Relaxed surfaces of TaGe4W2Si12Mo5 (P4/mmm)

Miller indices refer to the conventional cell with roughly a = 3.2 Å, c = 31.9 Å. A slab's termination, or an adsorbate's site, needn't be the most stable one. Unless it was free, the lattice is the bulk crystal's, which may come from another functional.

A (001) slab (4 Ge, 5 Mo, 12 Si, 1 Ta and 2 W atoms), relaxed in r2SCAN with the first 17 atoms held:
24
Lattice="3.2376 0 0 0 3.2376 0 0 0 45.2778" pbc="T T F"
Mo 0 0 12.704
Si 1.619 1.619 13.985
Si 0 0 15.318
Mo 1.619 1.619 16.6
Si 0 0 17.88
Si 1.619 1.619 19.213
Mo 0 0 20.494
Si 1.619 1.619 21.775
Si 0 0 23.108
Mo 1.619 1.619 24.388
Si 0 0 25.67
Si 1.619 1.619 27.003
Mo 0 0 28.283
Si 1.619 1.619 29.571
Si 0 0 30.885
W 1.619 1.619 32.166
Ge 0 0 33.538
Ge 0 0 7.448
W 1.619 1.619 8.858
Si 0 0 10.088
Si 1.619 1.619 11.41
Ge 1.619 1.619 35.038
Ta 0 0 36.394
Ge 1.619 1.619 37.909
